Relaxed structures: F-43m GaSb(111)B on P63/mmc WSe2(0001)

4 cells of GaSb(111)B on 7 of WSe2(0001), with [10-1] along [5-4-10]; the film is strained by +1.0% and +1.0% in the plane and −0.5% along its normal. The learned potential PET-MAD placed the film on the substrate, for up to three pairs of terminations. DFT then relaxed up to 6 Å on each side of the interface, with the rest of the substrate held and the rest of the film rigid, and the same atoms of each slab alone.

The interface (28 Ga, 28 Sb, 56 Se and 28 W atoms), relaxed in r2SCAN+rVV10:
140
Lattice="-1.6497 8.5719 0 -6.5986 -5.7146 0 0 0 61.44" pbc="T T F"
Se -6.592 -1.912 6.715
Se -3.293 -1.912 6.715
Se -4.942 0.946 6.715
Se -1.643 0.946 6.715
Se -6.592 3.803 6.715
Se -3.293 3.803 6.715
Se -1.643 6.66 6.715
W -6.595 -3.817 8.379
W -4.945 -0.959 8.379
W -1.646 -0.959 8.379
W -6.595 1.898 8.379
W -3.296 1.898 8.379
W -4.945 4.755 8.379
W -1.646 4.755 8.379
Se -6.595 -1.912 10.039
Se -3.296 -1.912 10.039
Se -4.945 0.945 10.039
Se -1.646 0.945 10.039
Se -6.595 3.803 10.039
Se -3.296 3.803 10.039
Se -1.646 6.66 10.039
Se -6.599 -3.81 13.355
Se -4.949 -0.952 13.355
Se -1.65 -0.952 13.355
Se -6.599 1.905 13.355
Se -3.299 1.905 13.355
Se -4.949 4.762 13.355
Se -1.65 4.762 13.355
W -6.599 -1.905 15.022
W -3.299 -1.905 15.022
W -4.949 0.952 15.022
W -1.65 0.952 15.022
W -6.599 3.81 15.022
W -3.299 3.81 15.022
W -1.65 6.667 15.022
Se -6.599 -3.81 16.688
Se -4.949 -0.952 16.688
Se -1.65 -0.952 16.688
Se -6.599 1.905 16.688
Se -3.299 1.905 16.688
Se -4.949 4.762 16.688
Se -1.65 4.762 16.688
Se -6.599 -1.905 19.897
Se -3.299 -1.905 19.897
Se -4.949 0.952 19.897
Se -1.65 0.952 19.897
Se -6.599 3.81 19.897
Se -3.299 3.81 19.897
Se -1.65 6.667 19.897
W -6.599 -3.81 21.563
W -4.949 -0.952 21.563
W -1.65 -0.952 21.563
W -6.599 1.905 21.563
W -3.299 1.905 21.563
W -4.949 4.762 21.563
W -1.65 4.762 21.563
Se -6.599 -1.905 23.23
Se -3.299 -1.905 23.23
Se -4.949 0.952 23.23
Se -1.65 0.952 23.23
Se -6.599 3.81 23.23
Se -3.299 3.81 23.23
Se -1.65 6.667 23.23
Se -6.565 -3.825 26.49
Se -4.911 -0.969 26.496
Se -1.614 -0.972 26.492
Se -6.568 1.892 26.508
Se -3.262 1.881 26.487
Se -4.922 4.744 26.485
Se -1.625 4.752 26.484
W -6.581 -1.919 28.148
W -3.274 3.788 28.146
W -3.251 -1.933 28.158
W -4.906 0.938 28.158
W -1.612 0.93 28.16
W -6.564 3.808 28.165
W -1.626 6.643 28.166
Se -6.571 -3.811 29.826
Se -4.916 -0.98 29.808
Se -1.617 -0.97 29.842
Se -6.569 1.885 29.831
Se -3.255 1.891 29.827
Se -4.908 4.739 29.835
Se -1.635 4.735 29.824
Ga -5.73 0.386 32.142
Sb -3.471 -2.181 33.228
Sb -6.672 -5.173 33.294
Sb -4.22 1.922 33.746
Sb -7.446 -0.831 33.804
Ga -3.517 4.532 34.176
Ga -5.761 -2.905 34.403
Ga -2.433 -0.039 34.419
Ga -6.79 1.695 34.614
Sb -3.34 4.348 36.944
Sb -5.819 -2.791 37.066
Sb -2.516 0.075 37.072
Sb -6.644 1.506 37.199
Ga -4.991 -0.402 37.93
Ga -1.692 2.455 37.93
Ga -5.816 3.884 37.93
Ga -2.516 6.741 37.93
Sb -4.991 -0.403 40.58
Sb -1.691 2.455 40.58
Sb -5.816 3.883 40.58
Sb -2.516 6.741 40.58
Ga -6.641 -5.164 41.442
Ga -3.341 -2.307 41.442
Ga -7.465 -0.878 41.442
Ga -4.166 1.979 41.442
Sb -6.64 -5.165 44.091
Sb -3.341 -2.308 44.091
Sb -7.465 -0.879 44.091
Sb -4.166 1.978 44.091
Ga -5.816 -2.783 44.953
Ga -2.516 0.074 44.953
Ga -6.641 1.503 44.953
Ga -3.341 4.36 44.953
Sb -5.816 -2.784 47.602
Sb -2.516 0.074 47.602
Sb -6.64 1.502 47.602
Sb -3.341 4.359 47.602
Ga -4.991 -0.402 48.464
Ga -1.692 2.455 48.464
Ga -5.816 3.884 48.464
Ga -2.516 6.741 48.464
Sb -4.997 -0.407 51.098
Sb -1.684 2.459 51.098
Sb -5.826 3.894 51.098
Sb -2.52 6.743 51.122
Ga -4.169 1.984 51.926
Ga -6.643 -5.158 52.027
Ga -3.349 -2.305 52.025
Ga -7.465 -0.878 52.026
Sb -4.171 1.975 54.614
Sb -6.541 -4.875 54.702
Sb -3.647 -2.365 54.701
Sb -7.271 -1.112 54.702
Ga -2.391 -0.074 54.74
Ga -6.834 1.463 54.744
Ga -3.284 4.539 54.745

The strained slab of F-43m GaSb(111)B alone (28 Ga and 28 Sb atoms), relaxed in r2SCAN+rVV10:
56
Lattice="-1.6497 8.5719 0 -6.5986 -5.7146 0 0 0 35.84" pbc="T T F"
Ga -3.344 4.322 6.597
Sb -6.641 -5.207 7.545
Sb -3.284 -2.415 8.041
Sb -0.956 4.78 8.036
Sb -4.127 2.052 8.081
Ga -5.875 -2.988 8.742
Ga -2.354 0.077 8.73
Ga -6.742 1.596 8.73
Ga -3.325 4.36 9.249
Sb -5.815 -2.81 11.45
Sb -2.525 0.039 11.442
Sb -6.637 1.464 11.442
Sb -3.342 4.331 11.77
Ga -4.991 -0.431 12.38
Ga -1.692 2.427 12.38
Ga -5.816 3.855 12.38
Ga -2.517 6.713 12.38
Sb -4.991 -0.431 15.029
Sb -1.691 2.426 15.029
Sb -5.816 3.855 15.029
Sb -2.516 6.712 15.029
Ga -6.641 -5.193 15.891
Ga -3.341 -2.336 15.891
Ga -7.465 -0.907 15.891
Ga -4.166 1.95 15.891
Sb -6.64 -5.194 18.541
Sb -3.341 -2.336 18.541
Sb -7.465 -0.908 18.541
Sb -4.166 1.95 18.541
Ga -5.816 -2.812 19.402
Ga -2.517 0.046 19.402
Ga -6.641 1.474 19.402
Ga -3.341 4.332 19.402
Sb -5.816 -2.812 22.052
Sb -2.516 0.045 22.052
Sb -6.641 1.473 22.052
Sb -3.341 4.331 22.052
Ga -4.991 -0.431 22.914
Ga -1.692 2.427 22.914
Ga -5.816 3.855 22.914
Ga -2.517 6.713 22.914
Sb -4.997 -0.436 25.548
Sb -1.685 2.43 25.548
Sb -5.826 3.865 25.548
Sb -2.52 6.715 25.572
Ga -4.169 1.955 26.376
Ga -6.643 -5.187 26.476
Ga -3.349 -2.333 26.475
Ga -7.466 -0.907 26.476
Sb -4.171 1.947 29.064
Sb -6.541 -4.904 29.151
Sb -3.647 -2.394 29.151
Sb -7.271 -1.141 29.151
Ga -2.391 -0.102 29.19
Ga -6.834 1.434 29.194
Ga -3.284 4.51 29.194

The interface (28 Ga, 28 Sb, 56 Se and 28 W atoms), relaxed in r2SCAN+rVV10:
140
Lattice="-1.6497 8.5719 0 -6.5986 -5.7146 0 0 0 64" pbc="T T F"
Se -6.592 -1.912 6.521
Se -3.293 -1.912 6.521
Se -4.942 0.946 6.521
Se -1.643 0.946 6.521
Se -6.592 3.803 6.521
Se -3.293 3.803 6.521
Se -1.643 6.66 6.521
W -6.595 -3.817 8.184
W -4.945 -0.959 8.184
W -1.646 -0.959 8.184
W -6.595 1.898 8.184
W -3.296 1.898 8.184
W -4.945 4.755 8.184
W -1.646 4.755 8.184
Se -6.595 -1.912 9.845
Se -3.296 -1.912 9.845
Se -4.945 0.945 9.845
Se -1.646 0.945 9.845
Se -6.595 3.803 9.845
Se -3.296 3.803 9.845
Se -1.646 6.66 9.845
Se -6.599 -3.81 13.161
Se -4.949 -0.952 13.161
Se -1.65 -0.952 13.161
Se -6.599 1.905 13.161
Se -3.299 1.905 13.161
Se -4.949 4.762 13.161
Se -1.65 4.762 13.161
W -6.599 -1.905 14.827
W -3.299 -1.905 14.827
W -4.949 0.952 14.827
W -1.65 0.952 14.827
W -6.599 3.81 14.827
W -3.299 3.81 14.827
W -1.65 6.667 14.827
Se -6.599 -3.81 16.493
Se -4.949 -0.952 16.493
Se -1.65 -0.952 16.493
Se -6.599 1.905 16.493
Se -3.299 1.905 16.493
Se -4.949 4.762 16.493
Se -1.65 4.762 16.493
Se -6.599 -1.905 19.702
Se -3.299 -1.905 19.702
Se -4.949 0.952 19.702
Se -1.65 0.952 19.702
Se -6.599 3.81 19.702
Se -3.299 3.81 19.702
Se -1.65 6.667 19.702
W -6.599 -3.81 21.368
W -4.949 -0.952 21.368
W -1.65 -0.952 21.368
W -6.599 1.905 21.368
W -3.299 1.905 21.368
W -4.949 4.762 21.368
W -1.65 4.762 21.368
Se -6.599 -1.905 23.035
Se -3.299 -1.905 23.035
Se -4.949 0.952 23.035
Se -1.65 0.952 23.035
Se -6.599 3.81 23.035
Se -3.299 3.81 23.035
Se -1.65 6.667 23.035
Se -6.576 -3.806 26.298
Se -4.93 -0.947 26.299
Se -1.631 -0.942 26.299
Se -6.583 1.907 26.298
Se -3.282 1.91 26.297
Se -4.929 4.769 26.296
Se -1.63 4.765 26.297
W -6.577 -1.902 27.964
W -3.28 -1.897 27.963
W -4.933 0.956 27.965
W -1.63 0.963 27.966
W -6.575 3.811 27.964
W -3.281 3.814 27.963
W -1.635 6.669 27.965
Se -6.57 -3.807 29.629
Se -4.929 -0.947 29.636
Se -1.632 -0.939 29.628
Se -6.586 1.905 29.629
Se -3.286 1.913 29.629
Se -4.926 4.772 29.627
Se -1.629 4.761 29.627
Sb -1.527 1.842 32.989
Sb -5.788 3.311 32.988
Sb -2.369 6.304 32.993
Ga -3.831 2.081 34.191
Ga -8.173 2.881 34.152
Ga -1.401 4.173 34.168
Ga -4.442 5.225 34.166
Sb -7.32 -1.404 36.727
Sb -4.061 1.415 36.739
Sb -4.888 5.757 36.725
Sb -8.171 2.882 36.767
Ga -5.699 -3.324 37.598
Ga -2.377 -0.452 37.6
Ga -6.538 0.987 37.599
Ga -3.223 3.83 37.582
Sb -5.693 -3.298 40.248
Sb -2.393 -0.441 40.248
Sb -6.518 0.988 40.248
Sb -3.218 3.845 40.248
Ga -4.868 -0.916 41.11
Ga -1.569 1.941 41.11
Ga -5.693 3.37 41.11
Ga -2.394 6.227 41.11
Sb -4.868 -0.917 43.759
Sb -1.569 1.94 43.759
Sb -5.693 3.369 43.759
Sb -2.393 6.226 43.759
Ga -7.343 -1.393 44.621
Ga -4.043 1.465 44.621
Ga -8.167 2.893 44.621
Ga -4.868 5.751 44.621
Sb -7.342 -1.393 47.27
Sb -4.043 1.464 47.27
Sb -8.167 2.893 47.27
Sb -4.868 5.75 47.27
Ga -5.693 -3.297 48.132
Ga -2.394 -0.44 48.132
Ga -6.518 0.989 48.132
Ga -3.218 3.846 48.132
Sb -5.693 -3.298 50.782
Sb -2.393 -0.441 50.782
Sb -6.518 0.988 50.782
Sb -3.218 3.845 50.782
Ga -5.688 3.365 51.391
Ga -4.855 -0.914 51.664
Ga -1.573 1.928 51.667
Ga -2.413 6.249 51.822
Sb -5.646 3.305 53.967
Sb -4.845 -1.064 54.374
Sb -1.437 1.891 54.38
Ga -4.007 1.412 54.57
Ga -7.445 -1.279 54.726
Sb -2.552 6.403 54.665
Ga -7.795 3.07 55.499
Ga -5.089 5.399 55.484
Sb -6.503 4.317 57.474

The strained slab of F-43m GaSb(111)B alone (28 Ga and 28 Sb atoms), relaxed in r2SCAN+rVV10:
56
Lattice="-1.6497 8.5719 0 -6.5986 -5.7146 0 0 0 38.4" pbc="T T F"
Sb -1.526 1.844 6.972
Sb -5.78 3.319 6.971
Sb -2.366 6.295 6.969
Ga -8.169 2.875 8.142
Ga -3.842 2.037 8.168
Ga -1.365 4.179 8.158
Ga -4.461 5.252 8.158
Sb -7.309 -1.406 10.73
Sb -4.057 1.409 10.738
Sb -4.892 5.757 10.731
Sb -8.169 2.874 10.762
Ga -5.7 -3.337 11.601
Ga -2.371 -0.456 11.603
Ga -6.535 0.986 11.602
Ga -3.219 3.826 11.571
Sb -5.694 -3.316 14.253
Sb -2.394 -0.458 14.253
Sb -6.518 0.97 14.253
Sb -3.219 3.827 14.253
Ga -4.869 -0.934 15.115
Ga -1.57 1.923 15.115
Ga -5.694 3.352 15.115
Ga -2.394 6.209 15.115
Sb -4.869 -0.935 17.765
Sb -1.569 1.923 17.765
Sb -5.694 3.351 17.765
Sb -2.394 6.209 17.765
Ga -7.343 -1.41 18.627
Ga -4.044 1.447 18.627
Ga -8.168 2.876 18.627
Ga -4.869 5.733 18.627
Sb -7.343 -1.411 21.276
Sb -4.044 1.446 21.276
Sb -8.168 2.875 21.276
Sb -4.869 5.732 21.276
Ga -5.694 -3.315 22.138
Ga -2.394 -0.458 22.138
Ga -6.519 0.971 22.138
Ga -3.219 3.828 22.138
Sb -5.694 -3.316 24.787
Sb -2.394 -0.458 24.787
Sb -6.518 0.97 24.787
Sb -3.219 3.827 24.787
Ga -5.688 3.347 25.397
Ga -4.856 -0.931 25.67
Ga -1.573 1.91 25.673
Ga -2.414 6.232 25.827
Sb -5.647 3.287 27.972
Sb -4.846 -1.082 28.379
Sb -1.438 1.873 28.385
Ga -4.008 1.395 28.575
Ga -7.446 -1.297 28.731
Sb -2.553 6.385 28.67
Ga -7.795 3.052 29.504
Ga -5.09 5.382 29.49
Sb -6.503 4.299 31.479
